Relaxed structures from a DFT study of Al in place of Zr paired with a vacancy of O at the 180° domain wall on (010) in polar orthorhombic (Pca21) ZrO2

They can include metastable forms and reference structures, such as a clean host or a free molecule. Learned potentials proposed many of the starting structures, and made any amorphous part.

The defect with the wall at one place (AlO111Zr55, charge +1), relaxed in r2SCAN+rVV10:
167
Lattice="5.0826 5.2714 0 -5.0826 5.2714 0 0.0007 0.0002 35.3542" pbc="T T T"
O -1.268 1.399 0.222
O -3.807 6.556 0.217
O 1.275 6.555 0.219
O -1.268 6.671 0.221
Zr 0.031 2.831 1.165
Zr -2.511 5.115 1.16
Zr 2.572 5.115 1.161
Zr 0.03 8.103 1.164
O -3.158 3.322 2.131
O 1.925 3.322 2.131
O -0.62 4.614 2.131
O -0.62 9.886 2.131
O -0.607 1.975 2.908
O -3.152 5.954 2.906
O 1.931 5.954 2.906
O -0.607 7.246 2.907
Zr 0.048 0.178 3.867
Zr 0.048 5.45 3.867
Zr -2.495 7.743 3.863
Zr 2.588 7.743 3.863
O -1.226 3.88 4.839
O -3.768 4.032 4.839
O 1.314 4.032 4.839
O -1.225 9.152 4.839
O 1.322 1.397 5.255
O -1.221 6.513 5.254
O 3.862 6.513 5.254
O 1.322 6.669 5.255
Zr 0.043 2.802 6.207
Zr -2.497 5.099 6.204
Zr 2.586 5.099 6.203
Zr 0.043 8.074 6.207
O -3.157 3.305 7.186
O 1.926 3.305 7.186
O -0.619 4.588 7.188
O -0.619 9.859 7.188
O -0.618 1.957 7.963
O -3.163 5.929 7.962
O 1.921 5.929 7.962
O -0.618 7.228 7.962
Zr 0.025 0.163 8.911
Zr 0.026 5.433 8.91
Zr -2.516 7.715 8.906
Zr 2.567 7.715 8.906
O 1.269 3.879 9.871
O -1.271 3.988 9.874
O 3.811 3.989 9.877
O 1.268 9.151 9.872
O 1.297 1.358 10.318
O -1.246 6.508 10.313
O 3.836 6.507 10.315
O 1.297 6.63 10.317
Zr -0.008 2.786 11.234
Zr -2.549 5.072 11.227
Zr 2.531 5.072 11.23
Zr -0.009 8.057 11.231
O -1.898 3.285 12.234
O 0.642 4.565 12.23
O -1.896 8.559 12.235
O 0.652 9.829 12.237
O 0.612 1.929 12.999
O -1.929 5.909 12.995
O 3.153 5.913 12.999
O 0.611 7.201 13
Zr -0.056 0.131 13.931
Zr -0.06 5.403 13.936
Zr -2.596 7.701 13.932
Zr 2.476 7.707 13.929
O 1.222 3.829 14.939
O -1.323 3.999 14.953
O 3.769 4.003 14.951
O 1.21 9.092 14.972
O -3.889 6.443 15.349
O -1.342 6.648 15.335
O 3.735 6.643 15.337
O 1.194 6.453 15.352
Zr -0.062 2.744 16.274
Zr -2.596 5.057 16.299
Zr 2.497 5.073 16.272
Zr -0.056 8.017 16.296
O -1.871 3.291 17.348
O 0.703 4.486 17.319
O -1.869 8.592 17.322
O 0.706 9.742 17.426
O 0.614 1.869 18.008
O -1.889 5.934 17.982
O 3.154 5.945 18.035
O 0.621 7.166 18.053
Zr -0.059 5.333 18.95
Zr -2.681 7.717 18.935
Zr 4.948 5.378 19.018
Zr 2.418 7.703 19.015
O -1.361 4.01 19.981
O 3.707 4.002 20.033
O 1.157 3.731 20.055
O -1.401 6.616 20.28
O 1.139 6.346 20.378
O -3.926 6.373 20.392
O 3.688 6.678 20.394
O 1.154 9.048 20.358
Zr -2.499 5.111 21.294
Zr -0.215 7.841 21.35
Zr -0.087 2.695 21.42
Zr 2.479 5.083 21.45
O -1.872 3.41 22.399
O -1.823 8.624 22.424
O 0.713 4.427 22.462
O -1.714 6.048 22.906
O 0.672 1.559 23.024
O 0.741 7.282 23.007
O 3.295 5.991 23.076
Zr -0.02 5.457 24.093
Zr -2.68 7.689 24.057
Zr 2.475 7.827 24.104
Al -0.347 0.541 24.32
O 1.283 3.839 25.059
O -1.277 4.167 25.062
O 3.932 4.318 25.08
O 1.306 9.095 25.112
O 1.109 1.196 25.412
O -1.352 1.574 25.443
O 1.202 6.493 25.409
O -1.37 6.794 25.357
Zr -2.622 5.166 26.432
Zr 2.539 5.17 26.448
Zr -0.04 8.159 26.412
Zr -0.016 2.877 26.499
O -1.835 3.414 27.438
O 3.211 3.391 27.389
O 0.705 4.622 27.424
O -4.384 4.603 27.46
O 0.717 1.972 28.134
O -1.833 6.045 28.096
O 3.267 6.042 28.113
O 0.707 7.253 28.1
Zr -0.017 5.495 29.131
Zr -2.543 7.794 29.138
Zr 2.521 7.8 29.134
Zr -0.006 0.211 29.162
O 1.246 3.909 30.098
O -1.295 4.097 30.105
O 3.787 4.089 30.097
O 1.246 9.177 30.117
O -1.291 1.45 30.5
O 1.251 6.548 30.493
O -3.821 6.553 30.506
O -1.287 6.721 30.494
Zr -0.019 2.85 31.489
Zr -2.558 5.141 31.492
Zr 2.516 5.144 31.486
Zr -0.021 8.115 31.498
O 3.182 3.347 32.444
O 0.645 4.637 32.448
O -1.898 3.348 32.45
O -4.44 4.636 32.45
O 0.654 1.996 33.216
O -1.879 5.984 33.215
O 3.198 5.98 33.215
O 0.658 7.264 33.217
Zr 0.002 0.206 34.194
Zr 0.004 5.475 34.196
Zr -2.539 7.762 34.19
Zr 2.546 7.761 34.191
O -1.239 3.922 35.131
O -3.782 4.036 35.133
O 1.3 4.036 35.134
O -1.239 9.193 35.129

The defect with the wall at one place (AlO111Zr55, charge +1), relaxed in r2SCAN+rVV10:
167
Lattice="5.0826 5.2714 0 -5.0826 5.2714 0 0.0007 0.0002 35.3542" pbc="T T T"
O -1.237 1.356 0.226
O -3.777 6.506 0.222
O 1.306 6.506 0.221
O -1.237 6.629 0.225
Zr 0.068 2.784 1.141
Zr -2.471 5.071 1.138
Zr 2.609 5.07 1.135
Zr 0.069 8.055 1.139
O -3.127 3.286 2.143
O 1.957 3.284 2.142
O -0.583 4.563 2.138
O -0.593 9.827 2.145
O -0.552 1.927 2.907
O -3.093 5.911 2.906
O 1.988 5.908 2.902
O -0.551 7.199 2.907
Zr 0.116 0.129 3.839
Zr 0.12 5.401 3.843
Zr -2.416 7.705 3.836
Zr 2.656 7.699 3.839
O -1.162 3.827 4.847
O -3.709 4.001 4.859
O 1.383 3.997 4.861
O -1.15 9.09 4.879
O -3.675 6.641 5.244
O 1.402 6.646 5.242
O 3.949 6.441 5.257
O -1.134 6.451 5.26
Zr 0.123 2.742 6.182
Zr -2.436 5.071 6.179
Zr 2.657 5.055 6.207
Zr 0.116 8.015 6.204
O -3.152 3.318 7.229
O -0.642 4.485 7.226
O 1.932 3.289 7.256
O -0.645 9.741 7.332
O -0.553 1.867 7.916
O -3.093 5.942 7.943
O 1.95 5.933 7.889
O -0.561 7.165 7.96
Zr -2.341 2.444 8.844
Zr 0.12 5.332 8.857
Zr -4.888 5.375 8.925
Zr -2.357 7.702 8.923
O -3.646 4 9.94
O 1.422 4.008 9.889
O -1.096 3.73 9.962
O 1.461 6.614 10.188
O -1.078 6.344 10.285
O 3.986 6.371 10.3
O -3.627 6.675 10.302
O -1.093 9.046 10.264
Zr 2.56 5.109 11.201
Zr 0.149 2.694 11.328
Zr 0.276 7.839 11.258
Zr -2.417 5.081 11.357
O -3.198 3.352 12.333
O 1.934 3.409 12.307
O -0.65 4.427 12.369
O 1.777 6.047 12.814
O -0.609 1.559 12.932
O -0.678 7.282 12.916
O -3.231 5.99 12.984
Zr 0.083 5.455 14.002
Zr 2.742 7.687 13.965
Zr -2.412 7.825 14.012
Al 0.409 0.54 14.228
O -1.22 3.837 14.968
O 1.34 4.167 14.971
O -3.87 4.317 14.988
O -1.244 9.091 15.022
O -1.047 1.193 15.319
O -1.139 6.491 15.317
O 1.432 6.793 15.266
O 1.415 1.573 15.351
Zr 2.685 5.164 16.341
Zr 0.103 8.157 16.321
Zr 0.079 2.875 16.408
Zr -2.476 5.169 16.356
O -3.149 3.39 17.297
O 1.897 3.413 17.348
O -0.642 4.621 17.332
O -0.637 9.872 17.37
O -0.656 1.97 18.041
O -3.206 6.041 18.021
O 1.895 6.044 18.004
O -0.645 7.251 18.008
Zr 0.08 5.492 19.039
Zr -2.458 7.798 19.042
Zr 2.605 7.792 19.046
Zr 0.069 0.209 19.07
O -1.183 3.907 20.006
O -3.724 4.088 20.005
O 1.357 4.095 20.014
O -1.183 9.175 20.026
O -1.199 1.28 20.414
O 1.353 1.449 20.408
O -1.188 6.546 20.402
O 1.35 6.719 20.403
Zr 0.082 2.848 21.397
Zr -2.453 5.143 21.394
Zr 2.621 5.139 21.4
Zr 0.083 8.113 21.406
O -3.119 3.346 22.352
O 1.96 3.346 22.359
O -0.582 4.635 22.356
O -0.58 9.905 22.358
O -0.592 1.994 23.125
O -3.135 5.978 23.124
O 1.941 5.982 23.124
O -0.596 7.263 23.125
Zr 0.06 0.204 24.102
Zr 0.058 5.474 24.104
Zr -2.484 7.759 24.099
Zr 2.601 7.76 24.098
O 1.301 3.92 25.039
O -1.238 4.034 25.042
O 3.844 4.034 25.041
O 1.302 9.191 25.038
O -1.214 1.283 25.479
O 1.33 1.398 25.484
O -1.213 6.554 25.481
O 1.33 6.669 25.483
Zr 0.031 2.83 26.427
Zr -2.511 5.113 26.422
Zr 2.572 5.114 26.422
Zr 0.031 8.101 26.426
O -1.864 3.321 27.393
O -4.402 4.613 27.393
O 0.681 4.613 27.394
O -1.863 8.592 27.393
O 0.668 1.974 28.17
O -1.871 5.953 28.169
O 3.213 5.953 28.168
O 0.668 7.245 28.169
Zr 0.013 0.177 29.129
Zr 0.013 5.449 29.128
Zr -2.527 7.742 29.125
Zr 2.555 7.742 29.125
O 1.286 3.879 30.101
O -1.253 4.031 30.101
O 3.829 4.031 30.101
O 1.286 9.15 30.101
O -1.261 1.396 30.517
O -3.801 6.511 30.516
O 1.282 6.511 30.516
O -1.261 6.668 30.517
Zr 0.018 2.801 31.469
Zr -2.525 5.098 31.465
Zr 2.558 5.098 31.465
Zr 0.018 8.072 31.469
O -1.865 3.304 32.448
O -4.403 4.586 32.45
O 0.679 4.587 32.449
O -1.865 8.575 32.448
O 0.678 1.955 33.224
O -1.86 5.928 33.224
O 3.223 5.928 33.224
O 0.678 7.226 33.224
Zr 0.035 0.161 34.172
Zr 0.034 5.432 34.172
Zr -2.506 7.714 34.168
Zr 2.577 7.714 34.167
O -1.208 3.877 35.133
O -3.751 3.987 35.138
O 1.331 3.986 35.136
O -1.207 9.149 35.133

The defect with the wall at one place (AlO111Zr55, charge +1), relaxed in r2SCAN+rVV10:
167
Lattice="5.0826 5.2714 0 -5.0826 5.2714 0 0.0007 0.0002 35.3542" pbc="T T T"
O -1.288 1.379 0.225
O -3.828 6.532 0.221
O 1.255 6.532 0.221
O -1.288 6.651 0.225
Zr 0.012 2.809 1.154
Zr -2.529 5.094 1.15
Zr 2.554 5.094 1.15
Zr 0.012 8.08 1.154
O -3.178 3.303 2.135
O 1.905 3.303 2.134
O -0.64 4.59 2.136
O -0.639 9.862 2.135
O -0.62 1.955 2.911
O -3.165 5.931 2.91
O 1.918 5.931 2.91
O -0.62 7.227 2.911
Zr 0.034 0.158 3.857
Zr 0.035 5.429 3.856
Zr -2.509 7.722 3.852
Zr 2.575 7.721 3.853
O -1.243 3.859 4.844
O -3.785 4.01 4.844
O 1.296 4.011 4.843
O -1.244 9.131 4.841
O 1.312 1.377 5.258
O -1.231 6.489 5.257
O 3.852 6.49 5.258
O 1.312 6.65 5.26
Zr 0.03 2.78 6.199
Zr -2.511 5.08 6.193
Zr 2.571 5.079 6.196
Zr 0.027 8.051 6.196
O 1.913 3.286 7.19
O -0.637 4.563 7.194
O 1.903 8.563 7.198
O -0.636 9.836 7.19
O -0.631 1.938 7.967
O -3.172 5.907 7.965
O 1.91 5.909 7.968
O -0.627 7.208 7.963
Zr 0.02 0.14 8.896
Zr 0.015 5.413 8.902
Zr -2.523 7.692 8.9
Zr 2.552 7.698 8.898
O 1.262 3.859 9.869
O -1.282 3.964 9.884
O 3.809 3.968 9.881
O 1.25 9.131 9.898
O -1.25 6.487 10.313
O 3.83 6.484 10.311
O -3.795 6.603 10.323
O 1.289 6.611 10.328
Zr -0.028 2.753 11.215
Zr -2.558 5.048 11.238
Zr 2.53 5.058 11.212
Zr -0.018 8.033 11.237
O 0.677 4.52 12.227
O -1.892 8.56 12.234
O -1.894 3.264 12.261
O 0.678 9.772 12.33
O 0.59 1.895 12.982
O -1.92 5.906 12.96
O 3.132 5.92 13.003
O 0.598 7.193 13.025
Zr -0.046 5.34 13.895
Zr -2.666 7.707 13.884
Zr 4.964 5.384 13.963
Zr 2.433 7.691 13.958
O -1.343 3.995 14.913
O 1.174 3.746 14.985
O 3.722 3.991 14.963
O -1.378 6.606 15.232
O -3.905 6.383 15.343
O 1.158 6.356 15.326
O 3.706 6.665 15.343
O 1.166 9.062 15.282
Zr -2.482 5.104 16.23
Zr -0.196 7.849 16.281
Zr -0.073 2.701 16.354
Zr 2.49 5.077 16.386
O -1.871 3.399 17.33
O 0.708 4.437 17.391
O -1.825 8.612 17.354
O -1.733 6.032 17.861
O 0.655 1.571 17.971
O 3.28 5.981 18.023
O 0.729 7.294 17.954
Zr -0.02 5.455 19.034
Zr -2.678 7.683 18.997
Zr 2.476 7.826 19.042
Al -0.349 0.543 19.26
O 1.285 3.837 19.995
O -1.274 4.165 20.001
O 3.938 4.317 20.02
O 1.313 9.089 20.059
O 1.203 6.49 20.347
O -1.367 6.793 20.299
O 1.112 1.191 20.351
O -1.352 1.575 20.384
Zr -0.013 2.875 21.438
Zr -2.619 5.164 21.372
Zr 2.542 5.17 21.387
Zr -0.037 8.156 21.353
O 3.217 3.393 22.331
O -1.826 3.417 22.383
O -4.376 4.598 22.405
O 0.711 4.619 22.365
O -1.828 6.047 23.034
O 3.272 6.043 23.049
O 0.712 7.249 23.037
O 0.723 1.968 23.07
Zr -0.008 0.208 24.1
Zr -0.019 5.491 24.069
Zr -2.544 7.795 24.077
Zr 2.519 7.8 24.072
O 1.243 3.902 25.044
O 3.784 4.094 25.044
O -1.298 4.102 25.053
O 1.243 9.17 25.065
O -1.293 1.458 25.435
O -3.823 6.545 25.442
O 1.249 6.539 25.429
O -1.288 6.728 25.43
Zr -0.018 2.844 26.433
Zr -2.558 5.145 26.437
Zr 2.517 5.148 26.43
Zr -0.019 8.109 26.442
O -1.866 3.366 27.419
O 3.213 3.365 27.412
O -4.409 4.616 27.418
O 0.675 4.617 27.414
O 0.676 1.973 28.136
O -1.857 6.004 28.135
O 3.219 6 28.135
O 0.681 7.242 28.136
Zr -0.02 0.195 29.135
Zr -0.018 5.464 29.138
Zr -2.56 7.772 29.131
Zr 2.525 7.771 29.133
O 1.242 3.892 30.105
O -1.297 4.065 30.106
O 3.785 4.064 30.104
O 1.243 9.163 30.104
O -1.299 1.424 30.508
O -3.838 6.531 30.506
O 1.244 6.53 30.508
O -1.299 6.696 30.507
Zr -0.027 2.824 31.483
Zr -2.57 5.122 31.478
Zr 2.514 5.121 31.479
Zr -0.027 8.096 31.482
O -1.911 3.326 32.45
O 3.172 3.326 32.449
O 0.634 4.612 32.451
O 0.633 9.884 32.45
O 0.637 1.975 33.222
O -1.902 5.956 33.221
O 3.181 5.956 33.221
O 0.636 7.247 33.222
Zr -0.014 0.183 34.184
Zr -0.014 5.455 34.184
Zr -2.555 7.739 34.18
Zr 2.527 7.739 34.18
O -1.259 3.902 35.133
O -3.802 4.012 35.137
O 1.28 4.012 35.137
O -1.259 9.173 35.133

The defect with the wall at one place (AlO111Zr55, charge +1), relaxed in r2SCAN+rVV10:
167
Lattice="5.0826 5.2714 0 -5.0826 5.2714 0 0.0007 0.0002 35.3542" pbc="T T T"
O -1.28 1.375 0.217
O -3.818 6.533 0.213
O 1.264 6.533 0.213
O -1.28 6.646 0.217
Zr 0.012 2.803 1.161
Zr -2.528 5.092 1.156
Zr 2.555 5.093 1.156
Zr 0.012 8.075 1.162
O 1.893 3.301 2.138
O -0.653 4.581 2.14
O 1.894 8.572 2.138
O -0.652 9.852 2.139
O -0.642 1.946 2.909
O -3.188 5.925 2.907
O 1.894 5.925 2.907
O -0.642 7.218 2.909
Zr 0.012 0.148 3.867
Zr 0.012 5.419 3.867
Zr -2.532 7.713 3.861
Zr 2.552 7.713 3.862
O -1.27 3.841 4.86
O -3.813 4.005 4.859
O 1.269 4.006 4.858
O -1.271 9.113 4.857
O 1.281 1.375 5.258
O -1.263 6.468 5.257
O 3.82 6.468 5.257
O 1.281 6.648 5.26
Zr -0.012 2.759 6.22
Zr -2.551 5.072 6.213
Zr 2.53 5.072 6.215
Zr -0.014 8.032 6.218
O 1.828 3.29 7.227
O -0.721 4.524 7.236
O 4.362 4.526 7.232
O 1.819 8.568 7.237
O -0.713 1.893 7.954
O -3.257 5.909 7.954
O 1.824 5.908 7.958
O -0.711 7.17 7.954
Zr -0.023 0.108 8.921
Zr -0.031 5.383 8.926
Zr -2.571 7.688 8.917
Zr 2.508 7.684 8.916
O -1.317 3.796 9.93
O 1.224 3.977 9.925
O -1.31 9.078 9.93
O 1.235 9.251 9.957
O 1.25 1.348 10.322
O -1.3 6.432 10.319
O 3.792 6.434 10.323
O 1.253 6.627 10.339
Zr -0.052 2.718 11.271
Zr -2.588 5.05 11.278
Zr 2.503 5.046 11.271
Zr -0.05 8.008 11.292
O 1.787 3.26 12.27
O -0.74 4.495 12.259
O 4.343 4.516 12.292
O 1.76 8.56 12.393
O -3.297 5.869 13.031
O 1.831 5.87 13.041
O -0.74 7.132 13.008
O -0.749 1.878 13.065
Zr -0.034 5.32 13.934
Zr -0.07 0.084 14.01
Zr -2.633 7.672 13.952
Zr 2.488 7.666 14.033
O -1.367 3.902 14.949
O 3.715 3.889 14.925
O 1.165 3.812 14.963
O -1.315 6.418 15.319
O 1.115 9.201 15.322
O 1.256 1.302 15.393
O 3.725 6.4 15.434
O 1.168 6.59 15.377
Zr 2.336 5.018 16.341
Zr -2.485 5.081 16.347
Zr -0.22 7.907 16.271
Zr -0.102 2.583 16.411
O -2.024 3.243 17.293
O 3.059 3.313 17.273
O 0.404 4.401 17.277
O 0.28 1.189 17.905
O -1.831 6.008 18.023
O 2.299 5.925 18.142
O 0.357 7.566 18.151
Zr 0.179 5.545 18.965
Zr -2.296 7.82 19.134
Zr 2.538 7.806 19.083
Al 0.125 0.303 19.477
O 1.403 3.919 19.947
O -3.728 4.083 19.9
O -1.134 4.108 19.944
O 3.98 4.197 19.937
O -1.138 1.416 20.312
O -3.692 6.635 20.348
O -1.121 6.715 20.417
O 1.358 6.675 20.483
Zr 0.098 2.899 21.348
Zr -2.396 5.186 21.334
Zr 2.634 5.193 21.347
Zr 0.12 8.198 21.401
O -1.812 3.376 22.284
O -4.31 4.697 22.308
O 0.75 4.67 22.313
O -1.79 8.662 22.287
O 3.298 6.038 23.049
O 0.748 2.029 23.062
O -1.787 6.032 23.067
O 0.732 7.315 23.104
Zr 0.073 0.243 24.068
Zr 0.069 5.506 24.071
Zr -2.472 7.81 24.056
Zr 2.612 7.815 24.067
O -3.758 3.936 25.023
O 1.324 3.929 25.023
O -1.218 4.102 25.016
O 3.866 4.104 25.012
O -1.205 1.464 25.416
O -3.744 6.572 25.418
O 1.342 6.568 25.426
O -1.208 6.734 25.424
Zr 0.059 2.861 26.421
Zr -2.486 5.161 26.415
Zr 2.599 5.157 26.413
Zr 0.058 8.131 26.418
O -1.806 3.376 27.39
O -4.346 4.636 27.391
O 0.738 4.634 27.393
O -1.805 8.646 27.391
O 0.733 1.984 28.118
O -1.808 6.014 28.121
O 3.277 6.016 28.117
O 0.73 7.257 28.119
Zr 0.03 0.203 29.124
Zr 0.03 5.474 29.124
Zr -2.509 7.784 29.119
Zr 2.573 7.784 29.118
O 1.283 3.899 30.089
O -1.256 4.075 30.09
O 3.827 4.075 30.09
O 1.283 9.171 30.089
O -1.255 1.432 30.49
O -3.794 6.539 30.49
O 1.289 6.539 30.49
O -1.254 6.704 30.492
Zr 0.01 2.832 31.475
Zr -2.533 5.126 31.47
Zr 2.549 5.126 31.47
Zr 0.01 8.103 31.476
O -1.88 3.329 32.438
O 3.202 3.329 32.439
O -4.417 4.619 32.441
O 0.666 4.619 32.441
O 0.661 1.975 33.21
O -1.876 5.962 33.209
O 3.207 5.963 33.209
O 0.661 7.246 33.21
Zr 0.001 0.182 34.181
Zr 0.001 5.453 34.181
Zr -2.54 7.742 34.175
Zr 2.543 7.742 34.175
O -1.249 3.901 35.13
O -3.793 4.01 35.135
O 1.29 4.01 35.135
O -1.249 9.172 35.13

The defect with the wall at one place (AlO111Zr55, charge +1), relaxed in r2SCAN+rVV10:
167
Lattice="5.0826 5.2714 0 -5.0826 5.2714 0 0.0007 0.0002 35.3542" pbc="T T T"
O -1.233 1.384 0.216
O -3.772 6.538 0.211
O 1.311 6.538 0.211
O -1.233 6.655 0.216
Zr -2.468 5.097 1.148
Zr 2.614 5.096 1.148
Zr 0.073 2.813 1.153
Zr 0.073 8.085 1.154
O -3.114 3.307 2.134
O 1.969 3.306 2.133
O -0.577 4.591 2.134
O -0.577 9.862 2.135
O -0.547 1.949 2.902
O -3.093 5.938 2.9
O 1.99 5.937 2.9
O -0.547 7.22 2.901
Zr 0.125 0.152 3.858
Zr 0.124 5.423 3.857
Zr -2.419 7.724 3.853
Zr 2.664 7.724 3.852
O -1.143 3.847 4.85
O -3.687 4.017 4.853
O 1.396 4.016 4.851
O -1.142 9.118 4.851
O -1.134 6.479 5.25
O 1.409 6.655 5.25
O -1.134 1.206 5.251
O -3.673 6.655 5.251
Zr 0.129 2.772 6.21
Zr -2.408 5.078 6.205
Zr 2.671 5.078 6.203
Zr 0.13 8.042 6.208
O -3.103 3.302 7.228
O 1.981 3.3 7.228
O -0.56 4.54 7.223
O -0.57 9.804 7.232
O -0.535 1.902 7.945
O -3.077 5.928 7.945
O 2.004 5.924 7.941
O -0.534 7.172 7.946
Zr -4.914 5.387 8.908
Zr 0.17 5.388 8.912
Zr -2.367 7.703 8.904
Zr 2.706 7.701 8.907
O -1.101 3.811 9.918
O -3.65 4.002 9.929
O 1.444 3.994 9.932
O -1.09 9.073 9.95
O -1.077 1.159 10.317
O -1.076 6.441 10.32
O -3.615 6.635 10.311
O 1.461 6.636 10.304
Zr 0.183 2.733 11.261
Zr 2.722 5.043 11.272
Zr -2.369 5.061 11.262
Zr 0.183 8.001 11.281
O -3.057 3.287 12.274
O 2.011 3.273 12.328
O -0.545 4.497 12.284
O -0.563 9.738 12.385
O -0.476 1.86 12.991
O -3.021 5.924 13.029
O 2.022 5.911 12.968
O -0.488 7.161 13.046
Zr -2.294 2.414 13.925
Zr 0.217 5.309 13.941
Zr -4.846 5.354 14.004
Zr -2.301 7.689 14.004
O -1.035 3.738 14.994
O -3.599 3.934 14.954
O 1.495 3.963 14.978
O 4.015 6.377 15.344
O 1.529 6.576 15.303
O -1.029 9.081 15.309
O -0.964 6.381 15.388
O -3.531 6.585 15.408
Zr -2.235 5.009 16.346
Zr 2.616 5.097 16.348
Zr 0.331 7.882 16.302
Zr 0.216 2.574 16.415
O -3.002 3.316 17.298
O 2.086 3.282 17.323
O -0.384 4.331 17.341
O -0.239 1.137 17.877
O 1.839 6.018 17.994
O -2.266 5.942 18.124
O -0.344 7.572 18.162
Zr -0.131 5.544 18.969
Zr -2.464 7.811 19.091
Zr 2.379 7.826 19.143
Al -0.069 0.295 19.472
O 3.77 4.216 19.913
O 1.143 9.317 19.937
O 1.193 3.949 19.954
O -1.362 4.065 19.96
O -1.32 1.401 20.349
O 1.198 1.371 20.305
O 1.192 6.709 20.422
O -1.294 6.652 20.49
Zr -0.059 2.9 21.347
Zr 2.443 5.193 21.349
Zr -2.597 5.188 21.362
Zr -0.074 8.188 21.403
O -1.969 3.385 22.3
O 3.112 3.391 22.277
O -4.498 4.701 22.312
O 0.577 4.683 22.314
O 0.608 2.033 23.058
O -1.957 6.019 23.098
O 3.136 6.03 23.063
O 0.585 7.317 23.092
Zr -0.064 0.25 24.076
Zr -0.067 5.509 24.08
Zr -2.605 7.81 24.065
Zr 2.481 7.813 24.069
O 1.203 3.935 25.024
O -1.335 4.103 25.026
O 3.746 4.105 25.014
O 1.205 9.212 25.023
O 1.219 1.306 25.423
O -1.323 1.471 25.422
O 1.221 6.57 25.426
O -1.325 6.742 25.432
Zr -0.046 2.862 26.428
Zr -2.59 5.169 26.42
Zr 2.494 5.166 26.418
Zr -0.045 8.133 26.423
O -1.895 3.385 27.394
O 3.189 3.384 27.392
O -4.434 4.638 27.392
O 0.651 4.636 27.394
O 0.664 1.994 28.123
O -1.877 6.015 28.123
O 3.209 6.017 28.118
O 0.662 7.266 28.121
Zr -0.021 0.212 29.128
Zr -0.021 5.483 29.128
Zr -2.559 7.786 29.122
Zr 2.522 7.786 29.122
O 1.247 3.907 30.09
O -1.292 4.078 30.091
O 3.791 4.079 30.09
O 1.247 9.179 30.089
O -1.29 1.439 30.491
O -3.829 6.543 30.492
O 1.254 6.543 30.491
O -1.289 6.711 30.492
Zr -0.011 2.834 31.477
Zr -2.554 5.135 31.472
Zr 2.529 5.135 31.473
Zr -0.011 8.106 31.478
O -1.884 3.339 32.439
O 3.199 3.339 32.439
O -4.42 4.62 32.441
O 0.662 4.62 32.441
O 0.677 1.983 33.209
O -1.86 5.966 33.207
O 3.223 5.966 33.207
O 0.677 7.254 33.208
Zr 0.033 0.192 34.183
Zr 0.033 5.463 34.183
Zr -2.508 7.745 34.177
Zr 2.575 7.745 34.177
O -1.204 3.905 35.125
O -3.748 4.02 35.13
O 1.335 4.02 35.13
O -1.204 9.177 35.125
